Relaxed point defects in K2CuTaO4 (P4/mmm)

Each is one defect in a periodic cell, named by the atoms that it adds and removes. Nearby atoms may have rearranged, and its site needn't be the most stable one. Unless it was free, the lattice is the bulk crystal's, which may come from another functional.

Ta in place of one O atom (Cu8K16O31Ta9, charge +6, atomic moments summing to 0.7 μB), relaxed in r2SCAN:
64
Lattice="0 8.0243 -7.5021 8.0243 0 -7.5021 -8.0243 0 -7.5021" pbc="T T T"
O 0.001 6.393 -19.246
O -1.919 6.1 -16.826
O 1.919 6.099 -16.826
K 0.003 4.088 -16.689
K 0 7.998 -16.441
Cu -5.499 5.967 -15.033
Cu 5.503 5.966 -15.032
Cu -2.052 6.084 -15.011
Cu 2.05 6.085 -15.012
Cu -1.616 1.858 -14.897
Cu 1.62 1.858 -14.898
K 0 4.197 -13.295
K -3.964 4.018 -13.246
K 3.966 4.021 -13.245
O -5.795 6.08 -13.24
O -2.056 6.071 -13.203
O 2.052 6.074 -13.205
O 5.799 6.084 -13.239
O -1.35 1.694 -13.039
O 1.355 1.692 -13.04
Ta 0 0.348 -12.254
O -1.904 3.996 -11.335
O 1.916 3.999 -11.336
Ta -5.93 5.97 -11.264
Ta 5.932 5.974 -11.263
Ta -1.992 6.118 -11.252
Ta 1.991 6.115 -11.252
O -1.65 0.153 -11.159
O 1.644 0.159 -11.153
Ta -6.089 2.019 -11.182
O -3.992 2.035 -11.232
O 3.996 2.042 -11.232
Ta 6.091 2.022 -11.182
O -6.076 4.073 -11.215
O 6.071 4.071 -11.215
O -4.034 6.122 -11.201
O -0.001 6.091 -11.221
O 4.032 6.099 -11.202
Ta -2.172 2.159 -11.088
Ta 2.174 2.159 -11.087
K 0 4.135 -9.257
O -2.088 5.969 -9.289
O 2.086 5.975 -9.289
K -4.014 0.041 -9.199
K 4.015 0.039 -9.2
O -6.05 2.028 -9.191
O 6.055 2.028 -9.191
O -1.9 2.114 -9.238
O 1.904 2.118 -9.238
K -4.151 4.041 -9.173
K 4.153 4.042 -9.173
Cu -1.958 2.091 -7.424
Cu 1.96 2.095 -7.424
K 0.003 6.448 -7.121
K -0.001 0.022 -5.724
K -3.973 0.077 -5.733
K 3.971 0.076 -5.735
K 0 3.916 -5.659
O -2.018 2.058 -5.634
O 2.019 2.059 -5.634
O -2.013 0.056 -3.7
O 2.019 0.057 -3.702
O 0.002 2.042 -3.702
K 0.001 0.071 -1.9

Ta in place of one K atom (Cu8K15O32Ta9, charge +4), loosely relaxed in r2SCAN:
64
Lattice="0 8.0243 -7.5021 8.0243 0 -7.5021 -8.0243 0 -7.5021" pbc="T T T"
Ta -0.002 8.023 -20.027
Ta -2.037 5.991 -18.66
Ta 2.035 5.993 -18.659
O -0.003 6.249 -18.691
O -1.812 8.023 -18.696
K 0.001 3.97 -16.771
O -2.039 5.987 -16.782
O 2.037 5.985 -16.782
K -4.058 8.023 -16.769
K 4.053 8.018 -16.77
K 0.001 8.023 -16.57
Cu -2.014 6.009 -14.995
Cu 2.01 6.009 -14.994
O -1.4 1.397 -13.264
O 1.398 1.395 -13.264
K -4.015 4.01 -13.292
K -0.003 3.954 -13.276
K 4.013 4.014 -13.289
O -6.625 6.623 -13.259
O 6.628 6.626 -13.266
K -4.067 8.022 -13.276
K 4.066 8.021 -13.274
O -2.012 6.009 -13.226
O 2.005 6.011 -13.226
O -3.955 1.973 -11.371
O 3.952 1.975 -11.37
O -1.964 3.948 -11.374
O 1.963 3.949 -11.373
O -6.065 4.073 -11.375
O 6.059 4.072 -11.373
O -4.071 6.052 -11.374
O 4.066 6.051 -11.372
Ta -1.979 6.043 -11.279
O -0.002 6.013 -11.27
Ta 1.98 6.041 -11.278
O 1.811 0.001 -11.192
O 0 1.772 -11.191
Ta -2.036 2.03 -11.155
Ta 2.033 2.028 -11.153
K -0.002 8.022 -9.38
O -5.984 2.042 -9.308
O -2.038 2.037 -9.28
O 2.037 2.04 -9.279
O 5.983 2.041 -9.31
K -4.014 4.013 -9.258
K 4.011 4.013 -9.259
K -0.003 4.053 -9.268
O -2.042 5.982 -9.309
O 2.039 5.982 -9.307
Cu -6.298 1.725 -7.536
Cu 6.294 1.727 -7.536
Cu -2.015 2.012 -7.493
Cu 2.011 2.012 -7.492
Cu -1.728 6.295 -7.537
Cu 1.725 6.296 -7.534
K -0.003 4.067 -5.774
K -0.003 -0.001 -5.746
O -2.015 2.009 -5.725
O 2.008 2.007 -5.724
O -2.013 -0.001 -3.766
O 2.01 0 -3.765
Ta -1.983 1.982 -3.779
O -0.002 2.007 -3.764
Ta 1.977 1.979 -3.777

Ta in place of one K atom (Cu8K15O32Ta9, charge +5, atomic moments summing to 1 μB), loosely relaxed in r2SCAN:
64
Lattice="0 8.0243 -7.5021 8.0243 0 -7.5021 -8.0243 0 -7.5021" pbc="T T T"
Ta 0 8.022 -20.022
O -0.003 6.251 -18.721
O -1.805 8.022 -18.726
Ta -2.041 5.988 -18.639
Ta 2.037 5.989 -18.638
K 0 3.977 -16.772
O -2.031 5.996 -16.774
O 2.029 5.996 -16.772
K -4.051 8.022 -16.771
K 4.048 8.021 -16.772
K 0 8.023 -16.57
Cu -2.013 6.012 -14.988
Cu 2.009 6.012 -14.986
O -1.384 1.381 -13.305
O 1.387 1.385 -13.304
K -4.017 4.013 -13.281
K -0.004 3.966 -13.267
K 4.009 4.011 -13.281
O -6.64 6.637 -13.303
O 6.636 6.635 -13.304
K -4.057 8.021 -13.268
O -2.014 6.01 -13.223
O 2.007 6.011 -13.222
O -3.952 1.969 -11.361
O 3.951 1.972 -11.361
O -1.962 3.946 -11.364
O 1.962 3.948 -11.364
O -6.067 4.076 -11.363
O 6.06 4.074 -11.364
O -4.075 6.056 -11.362
O 4.07 6.052 -11.364
Ta -1.98 6.042 -11.288
O -0.002 6.013 -11.263
Ta 1.98 6.04 -11.285
O -2.013 8.022 -11.262
O 1.803 0 -11.222
O -0.001 1.77 -11.218
Ta -2.039 2.033 -11.135
Ta 2.037 2.034 -11.135
K -0.001 8.021 -9.39
O -5.982 2.043 -9.299
O -2.03 2.029 -9.269
O 2.029 2.03 -9.27
O 5.982 2.042 -9.301
K -0.001 4.046 -9.269
O -2.043 5.98 -9.302
O 2.042 5.981 -9.302
K -4.014 4.012 -9.249
K 4.011 4.012 -9.249
Cu -6.299 1.724 -7.548
Cu 6.299 1.722 -7.549
Cu -2.013 2.01 -7.484
Cu 2.009 2.01 -7.484
Cu -1.728 6.295 -7.549
Cu 1.725 6.297 -7.548
K 4.054 0 -5.765
K -0.001 4.057 -5.767
K -0.003 -0.001 -5.747
O -2.014 2.01 -5.719
O 2.007 2.01 -5.719
O 2.01 -0.001 -3.76
Ta -1.983 1.98 -3.783
O -0.002 2.009 -3.759
Ta 1.977 1.979 -3.784

Ta in place of one K atom (Cu8K15O32Ta9, charge +3, atomic moments summing to 0.7 μB), loosely relaxed in r2SCAN:
64
Lattice="0 8.0243 -7.5021 8.0243 0 -7.5021 -8.0243 0 -7.5021" pbc="T T T"
Ta -0.001 8.023 -20.045
Ta -2.027 5.999 -18.69
Ta 2.031 5.992 -18.691
O -0.004 6.195 -18.709
O -1.839 8.021 -18.706
K 0.002 3.978 -16.777
O -2.034 5.991 -16.793
O 2.029 5.994 -16.792
K 4.044 8.02 -16.778
K -0.001 8.023 -16.63
Cu -2.005 6.019 -15.006
Cu 1.999 6.021 -15.004
K -4.016 4.011 -13.291
K -0.004 3.966 -13.267
K 4.01 4.011 -13.298
K -4.056 8.022 -13.269
O -1.481 1.476 -13.229
O 1.485 1.482 -13.23
O -2.007 6.017 -13.233
O 1.999 6.018 -13.231
O -6.546 6.544 -13.23
O 6.537 6.538 -13.231
K -0.004 8.023 -13.237
O -3.965 1.979 -11.368
O 3.966 1.983 -11.366
O -1.977 3.961 -11.369
O 1.978 3.965 -11.367
O -6.052 4.061 -11.369
O 6.044 4.057 -11.367
O -4.063 6.045 -11.369
O 4.055 6.041 -11.367
Ta -1.98 6.044 -11.276
O -0.003 6.012 -11.262
Ta 1.987 6.033 -11.275
O -2.013 8.022 -11.261
O 1.838 0.001 -11.202
O 0.001 1.826 -11.204
Ta -2.034 2.03 -11.189
Ta 2.024 2.023 -11.186
K -4.046 0 -9.276
O -5.984 2.04 -9.302
O -2.031 2.03 -9.29
O 2.032 2.034 -9.289
O 5.984 2.039 -9.303
K -4.014 4.011 -9.274
K -0.003 4.043 -9.276
K 4.011 4.01 -9.266
O -2.041 5.983 -9.304
O 2.04 5.983 -9.304
K 0 8.023 -9.327
Cu -6.249 1.773 -7.512
Cu 6.249 1.772 -7.512
Cu -2.003 2 -7.502
Cu 2.001 2.002 -7.502
Cu 1.774 6.249 -7.513
Cu -1.775 6.25 -7.514
K 4.053 0 -5.766
K -0.001 4.056 -5.767
O -2.006 2.002 -5.729
O 2 2.002 -5.729
O 2.01 0 -3.758
Ta -1.991 1.988 -3.773
O -0.001 2.008 -3.758
Ta 1.976 1.978 -3.772

Ta in place of one Cu atom (Cu7K16O32Ta9, charge +2), loosely relaxed in r2SCAN:
64
Lattice="0 8.0243 -7.5021 8.0243 0 -7.5021 -8.0243 0 -7.5021" pbc="T T T"
K -0.009 8.021 -20.738
O 0.01 6.026 -18.75
Ta -2.005 6.052 -18.755
O 2.007 8.014 -18.764
K -0.197 4.071 -16.911
O 2.01 5.916 -16.753
O -2.025 6.045 -16.787
K -4.003 8.021 -16.772
K -0.015 7.988 -16.783
K 4.031 7.989 -16.784
Ta 2.004 2.898 -15.006
Cu 2.008 5.647 -15.003
Cu -2.029 6.044 -15.005
Cu 6.039 6.045 -15.005
O 2.007 1.945 -13.476
O 2.006 5.91 -13.253
O -2.06 1.997 -13.214
K -3.982 4.023 -13.214
O -6.019 5.954 -13.218
O -2.028 6.042 -13.223
O 6.038 6.043 -13.222
K -4.005 8.021 -13.237
K -0.018 7.988 -13.225
K 4.029 7.989 -13.223
K -0.195 4.068 -13.101
K 4.209 4.067 -13.095
O -2.004 0.006 -11.253
Ta -2.006 1.993 -11.253
O 0.033 1.99 -11.315
O 3.98 1.988 -11.314
O -2.005 4.013 -11.255
O 2.007 3.962 -11.3
O 6.019 4.013 -11.253
Ta -6.018 5.992 -11.279
O 0.01 6.025 -11.259
O 4.004 6.026 -11.259
Ta -2.005 6.051 -11.255
O -4.044 1.988 -11.192
O -6.018 3.962 -11.2
O -4.021 6.027 -11.248
Ta 2.007 5.992 -11.225
O 2.007 8.014 -11.247
Ta 2.006 1.991 -11.146
K -3.813 4.069 -9.412
O -1.95 2 -9.292
O 2.008 1.993 -9.27
O 5.967 1.999 -9.293
K -0.03 4.024 -9.291
K 4.045 4.023 -9.292
O -1.983 6.045 -9.285
O 2.009 5.959 -9.286
K -0.005 8.021 -9.271
O -6.017 1.94 -9.029
Cu -1.977 2.002 -7.502
Cu 2.005 2.019 -7.501
Cu 5.992 2.001 -7.503
Cu 2.006 5.944 -7.501
O -1.954 1.997 -5.712
O 2.004 1.993 -5.731
K -0.033 4.025 -5.713
Ta 2.006 1.991 -3.855
O -2.006 0.006 -3.751
Ta -2.006 1.993 -3.752
O 0.033 1.988 -3.689

Ta in place of one Cu atom (Cu7K16O32Ta9, charge +3, atomic moments summing to 0.7 μB), loosely relaxed in r2SCAN:
64
Lattice="0 8.0243 -7.5021 8.0243 0 -7.5021 -8.0243 0 -7.5021" pbc="T T T"
K -0.01 8.002 -20.73
Ta -2.006 6.05 -18.756
O 2.007 8.013 -18.77
O 0.015 6.023 -18.748
K -0.203 4.075 -16.939
O -2.02 6.04 -16.788
K -4.001 8.002 -16.78
K -0.024 7.984 -16.782
K 4.04 7.984 -16.783
O 2.009 5.873 -16.741
Cu -1.988 2.005 -15.004
Ta 2.005 3.022 -15.003
Cu 2.007 5.662 -15.003
Cu -2.017 6.035 -15.005
Cu 6.029 6.036 -15.005
O 2.007 2.026 -13.526
O 2.005 5.869 -13.265
O -2.035 1.996 -13.219
K -3.967 4.023 -13.225
O -6.019 5.949 -13.221
O -2.023 6.037 -13.221
O 6.033 6.038 -13.221
K -4.003 8.002 -13.229
K -0.027 7.985 -13.225
K 4.037 7.984 -13.224
K -0.203 4.073 -13.071
K 4.215 4.072 -13.068
O -2.004 0.005 -11.253
Ta -2.006 1.989 -11.253
O 0.037 1.986 -11.315
O 3.976 1.985 -11.316
O -2.006 4.007 -11.253
O 2.007 3.956 -11.292
O 6.019 4.008 -11.253
Ta -6.018 5.989 -11.301
Ta -2.006 6.049 -11.254
O 0.015 6.022 -11.26
O 3.999 6.022 -11.26
O -4.048 1.984 -11.191
O -6.018 3.956 -11.213
O -4.025 6.022 -11.246
Ta 2.007 5.989 -11.204
O 2.007 8.013 -11.239
Ta 2.006 1.989 -11.116
K -3.809 4.073 -9.437
O -1.975 2 -9.287
O 2.009 1.988 -9.261
O 5.992 1.998 -9.287
K -0.044 4.023 -9.281
K 4.06 4.022 -9.282
O -1.988 6.04 -9.286
O 2.009 5.952 -9.284
K -0.008 8.001 -9.279
O -6.017 2.029 -8.981
Cu -2.023 2.008 -7.502
Cu 2.006 2.015 -7.502
Cu 2.007 5.933 -7.501
O -1.978 1.997 -5.717
O 2.004 1.987 -5.743
K -0.047 4.024 -5.723
Ta 2.006 1.989 -3.889
O -2.005 0.005 -3.751
Ta -2.006 1.989 -3.751
O 0.038 1.984 -3.687

Ta in place of one Cu atom (Cu7K16O32Ta9, charge +1, atomic moments summing to 0.7 μB), loosely relaxed in r2SCAN:
64
Lattice="0 8.0243 -7.5021 8.0243 0 -7.5021 -8.0243 0 -7.5021" pbc="T T T"
K -0.01 8.01 -20.71
Ta -2.007 6.049 -18.756
O 0 6.027 -18.754
Ta 2.005 6.009 -18.743
O 2.008 8.023 -18.741
K -0.136 4.076 -16.891
O -2.013 6.041 -16.785
O 2.004 5.954 -16.78
K -4.001 8.009 -16.799
K 0.001 7.995 -16.774
K 4.015 7.996 -16.775
Cu -1.976 2.008 -15.005
Ta 2.015 2.616 -15.004
Cu 2.004 5.572 -15.003
Cu -2.02 6.041 -15.005
Cu 6.03 6.041 -15.005
O 2.01 1.923 -13.3
O -2.028 2.004 -13.216
K -3.99 4.029 -13.217
O -6.019 5.986 -13.217
O -2.017 6.039 -13.224
O 2.001 5.951 -13.226
O 6.025 6.04 -13.225
K -4.003 8.009 -13.209
K -0.002 7.995 -13.234
K 4.012 7.997 -13.232
K -0.136 4.074 -13.12
K 4.143 4.071 -13.124
O -2.004 0.009 -11.253
Ta -2.005 2.003 -11.254
O 0.023 1.999 -11.279
O 3.992 1.998 -11.278
O -2.006 4.018 -11.253
O 2.007 3.975 -11.255
O 6.018 4.019 -11.254
Ta -2.007 6.049 -11.253
O 0 6.026 -11.254
Ta 2.006 6.009 -11.264
O 4.012 6.027 -11.256
O 2.008 8.022 -11.266
O -4.032 1.997 -11.228
Ta 2.007 2 -11.154
O -6.018 3.975 -11.249
O -4.012 6.027 -11.25
K -3.88 4.073 -9.382
O -1.981 2.007 -9.29
O 2.009 2.003 -9.259
O 5.999 2.006 -9.291
K -0.022 4.029 -9.289
K 4.038 4.028 -9.289
O -1.996 6.041 -9.282
O 2.008 5.989 -9.287
K -0.007 8.009 -9.298
O -6.013 1.923 -9.207
Cu -2.027 2.008 -7.502
Cu 2.006 2.021 -7.502
Cu 2.006 5.972 -7.501
O -1.984 2.004 -5.714
O 2.004 2.001 -5.744
K -0.025 4.03 -5.716
Ta 2.006 2 -3.85
O -2.005 0.008 -3.751
Ta -2.006 2.003 -3.751
O 0.023 1.998 -3.725

One Cu vacancy (Cu17K36O72Ta18, charge -1), relaxed in r2SCAN:
143
Lattice="0 12.0365 -7.5021 12.0365 0 -7.5021 -12.0365 0 -7.5021" pbc="T T T"
Ta -2.001 10.035 -18.758
O -0.003 10.03 -18.757
Ta 2.006 10.034 -18.753
O -2.006 12.034 -18.757
O 2.006 12.015 -18.744
K 0.048 3.964 -16.761
O -2.005 6.017 -16.781
O 2.004 6.03 -16.781
K -4.013 8.024 -16.809
K 0 8.024 -16.807
K 4.01 8.024 -16.807
O -6.023 10.035 -16.781
O -2.005 10.035 -16.783
O 2.004 10.013 -16.781
O 6.014 10.035 -16.783
Cu -1.997 6.009 -15.004
Cu 2.006 6.049 -15.004
Cu -6.028 10.039 -15.004
Cu -1.999 10.037 -15.004
Cu 2.006 10.011 -15.004
Cu 6.011 10.038 -15.004
K 0.05 0.049 -13.248
O -2.013 2.005 -13.228
O 2.009 2.004 -13.164
K -4.011 4.011 -13.201
K 0.051 3.963 -13.247
K 3.964 3.963 -13.247
O -6.019 6.014 -13.226
O -2.001 6.014 -13.228
O 2.008 6.026 -13.228
O 6.017 6.014 -13.228
K -8.024 8.024 -13.201
K -4.011 8.024 -13.199
K 0.002 8.024 -13.201
K 4.012 8.024 -13.201
K 8.025 8.024 -13.199
O -10.028 10.019 -13.228
O -6.019 10.031 -13.228
O -2.001 10.031 -13.226
O 2.008 10.01 -13.227
O 6.017 10.032 -13.226
O 10.035 10.031 -13.228
O -8.004 2.006 -11.264
Ta -6.023 2.006 -11.255
O -4.012 2.006 -11.253
Ta -2.002 2.006 -11.251
Ta 2.006 2.006 -11.308
Ta 6.014 2.006 -11.251
O -10.03 4.033 -11.264
O -6.018 4.015 -11.251
O -2.006 4.015 -11.255
O 6.019 4.015 -11.255
O 10.03 4.015 -11.252
Ta -10.031 6.014 -11.256
O -8.022 6.019 -11.251
Ta -6.023 6.013 -11.25
O -4.012 6.019 -11.253
Ta -2.001 6.013 -11.256
O -0.003 6.018 -11.255
Ta 2.006 6.014 -11.251
O 4.015 6.019 -11.255
Ta 6.013 6.013 -11.256
O 8.024 6.019 -11.253
Ta 10.035 6.013 -11.25
O 12.033 6.019 -11.252
O -10.03 8.024 -11.253
O -6.018 8.024 -11.253
O -2.007 8.024 -11.253
O 2.006 8.024 -11.253
O 6.018 8.024 -11.253
O 10.03 8.024 -11.253
O -8.021 10.03 -11.255
Ta -6.023 10.035 -11.256
O -4.012 10.03 -11.253
Ta -2.001 10.035 -11.25
O -0.003 10.03 -11.251
Ta 2.006 10.035 -11.255
O 4.015 10.03 -11.251
Ta 6.013 10.035 -11.25
O 8.024 10.03 -11.253
O -6.018 12.034 -11.255
O -2.007 12.034 -11.251
O 2.006 12.016 -11.264
O 6.018 12.034 -11.251
O -0.021 2.006 -11.243
O 4.033 2.006 -11.242
O 2.006 4.033 -11.242
K -8.075 0.049 -9.259
K -4.013 0.001 -9.305
K 0.021 0.022 -9.294
K 3.989 0.022 -9.293
K 8.024 0.001 -9.305
O -10.033 2.008 -9.342
O -6.012 2.007 -9.278
O -2.026 2.007 -9.279
O 2.004 2.007 -9.269
O 6.035 2.008 -9.279
O 10.02 2.008 -9.279
K -8.075 3.964 -9.259
K -4.013 4.011 -9.305
K 0.022 3.99 -9.293
K 3.989 3.99 -9.293
K 8.023 4.011 -9.305
O -6.023 6.017 -9.279
O -2.005 6.017 -9.28
O 2.004 6.038 -9.279
O 6.014 6.017 -9.281
K -4.013 8.024 -9.307
K 0 8.024 -9.305
K 4.01 8.024 -9.305
O -2.005 10.035 -9.278
O 2.004 10.023 -9.278
Cu -5.988 2.006 -7.502
Cu -2.026 2.006 -7.502
Cu 2.006 2.006 -7.502
Cu 6.038 2.006 -7.502
Cu 10 2.006 -7.502
Cu -6.028 6.01 -7.502
Cu -1.999 6.011 -7.502
Cu 2.006 6.038 -7.502
Cu 6.011 6.011 -7.502
Cu -1.997 10.039 -7.502
Cu 2.006 9.999 -7.502
K -8.072 0.049 -5.746
K -4.012 0.001 -5.699
K 0.023 0.022 -5.711
K 3.991 0.022 -5.711
K 8.025 0.001 -5.699
O -6.008 2.005 -5.726
O -2.023 2.004 -5.726
O 2.008 2.005 -5.735
O 6.039 2.005 -5.725
K -4.011 4.011 -5.699
K 0.023 3.99 -5.711
K 3.991 3.99 -5.711
O -2.002 6.014 -5.724
O 2.008 6.036 -5.726
K 0.002 8.024 -5.699
O -4.012 2.006 -3.751
Ta -2.002 2.006 -3.754
O -0.021 2.006 -3.763
Ta 2.006 2.006 -3.696
K 0.048 0.049 -1.757
